Relaxed structures: Fm-3m LaBi(100) on P6/mmm NbB2(10-11)

3 cells of LaBi(100) on 5 of NbB2(10-11), with [011] along [2-1-1-3]; the film is strained by +4.5% and −4.0% in the plane and +0.2% along its normal. The learned potential PET-MAD placed the film on the substrate, for up to three pairs of terminations. DFT then relaxed up to 6 Å on each side of the interface, with the rest of the substrate held and the rest of the film rigid, and the same atoms of each slab alone.

The interface (60 B, 12 Bi, 12 La and 30 Nb atoms), relaxed in r2SCAN+rVV10:
114
Lattice="1.5491 4.2684 0 -13.9421 4.2684 0 0 0 38.4" pbc="T T F"
B -6.195 1.913 7.499
B -3.097 1.913 7.499
B 0.002 1.913 7.499
B -10.842 6.182 7.499
B -7.744 6.182 7.499
B -7.745 2.544 7.906
B -4.646 2.544 7.906
B -1.548 2.544 7.906
Nb -12.391 4.39 7.889
Nb -9.293 4.39 7.889
Nb -6.194 4.39 7.889
Nb -3.096 4.39 7.889
Nb 0.002 4.39 7.889
B -12.392 6.812 7.906
B -9.294 6.812 7.906
B -10.843 3.641 9.528
B -7.745 3.641 9.528
B -4.646 3.641 9.528
B -1.548 3.641 9.528
B -12.392 7.91 9.528
Nb -3.097 1.806 9.892
Nb 0.001 1.806 9.892
Nb -10.843 6.074 9.892
Nb -7.744 6.074 9.892
Nb -4.646 6.074 9.892
B -12.393 4.215 10.22
B -9.295 4.215 10.22
B -6.196 4.215 10.22
B -3.098 4.215 10.22
B 0 4.215 10.22
B -1.549 1.079 11.618
B -12.393 5.347 11.618
B -9.295 5.347 11.618
B -6.197 5.347 11.618
B -3.098 5.347 11.618
Nb -10.843 3.492 11.966
Nb -7.745 3.492 11.966
Nb -4.647 3.492 11.966
Nb -1.548 3.492 11.966
Nb -12.392 7.761 11.966
B -3.098 1.624 12.316
B 0 1.624 12.316
B -10.844 5.892 12.316
B -7.746 5.892 12.316
B -4.647 5.892 12.316
B -6.197 2.748 13.707
B -3.098 2.748 13.707
B 0 2.748 13.707
B -10.844 7.016 13.707
B -7.746 7.016 13.707
Nb -1.551 0.902 14.049
Nb -12.399 5.161 14.043
Nb -9.298 5.176 14.03
Nb -6.199 5.168 14.038
Nb -3.098 5.172 14.05
B -7.744 3.316 14.4
B -4.646 3.32 14.403
B -1.55 3.312 14.412
B -12.393 7.579 14.411
B -9.298 7.579 14.409
B 0.001 0.184 15.808
B -10.854 4.44 15.805
B -7.744 4.464 15.773
B -4.636 4.469 15.8
B -1.546 4.462 15.815
Nb -6.178 2.605 16.111
Nb -3.095 2.63 16.149
Nb 0.011 2.598 16.125
Nb -10.859 6.861 16.143
Nb -7.752 6.867 16.115
B -1.55 0.764 16.503
B -12.394 5.012 16.515
B -9.312 5.031 16.48
B -6.175 5.048 16.477
B -3.097 5.05 16.518
B -1.541 1.908 18.025
Nb -7.732 4.305 18.024
B -9.293 6.107 18.038
B -6.203 6.168 18.039
B -4.644 1.925 18.067
B -12.385 6.127 18.059
Nb -0.031 0.033 18.172
Nb -10.82 4.261 18.181
Nb -1.519 4.342 18.18
Nb -4.657 4.372 18.172
B 0.008 2.443 18.506
B -3.087 2.525 18.474
B -6.215 2.507 18.618
B -10.839 6.698 18.554
B -7.744 6.697 18.576
Bi -0.055 4.241 20.94
La -12.33 5.801 20.927
La -3.261 2.681 21.115
La -7.792 4.231 21.07
Bi -4.734 5.534 21.1
Bi -9.256 7.278 21.143
La 0.02 4.233 24.334
Bi -3.076 2.815 24.405
Bi -7.74 4.242 24.377
Bi -12.405 5.667 24.36
La -4.65 5.657 24.367
La -9.311 7.093 24.359
Bi -0.002 4.24 27.636
Bi -4.65 5.662 27.636
Bi -9.297 7.085 27.636
La -3.088 2.822 27.701
La -7.736 4.244 27.701
La -12.383 5.667 27.701
La 0.003 4.25 30.85
La -4.644 5.672 30.85
La -9.292 7.095 30.85
Bi -3.097 2.825 30.994
Bi -7.744 4.248 30.994
Bi -12.392 5.67 30.994

The strained slab of Fm-3m LaBi(100) alone (12 Bi and 12 La atoms), relaxed in r2SCAN+rVV10:
24
Lattice="1.5491 4.2684 0 -13.9421 4.2684 0 0 0 23.04" pbc="T T F"
Bi 0.116 4.174 6.507
Bi -4.531 5.597 6.507
Bi -9.178 7.019 6.507
La -2.981 2.751 6.67
La -7.628 4.174 6.67
La -12.276 5.597 6.669
Bi -2.981 2.743 9.901
Bi -7.628 4.166 9.901
La 0.118 4.167 9.858
Bi -12.276 5.589 9.901
La -4.53 5.59 9.858
La -9.177 7.013 9.858
La -2.973 2.737 13.218
La -7.62 4.16 13.218
Bi 0.113 4.155 13.153
La -12.268 5.582 13.218
Bi -4.535 5.578 13.153
Bi -9.182 7 13.153
La 0.118 4.165 16.366
La -4.529 5.588 16.366
La -9.177 7.01 16.366
Bi -2.982 2.74 16.511
Bi -7.629 4.163 16.511
Bi -12.277 5.586 16.511
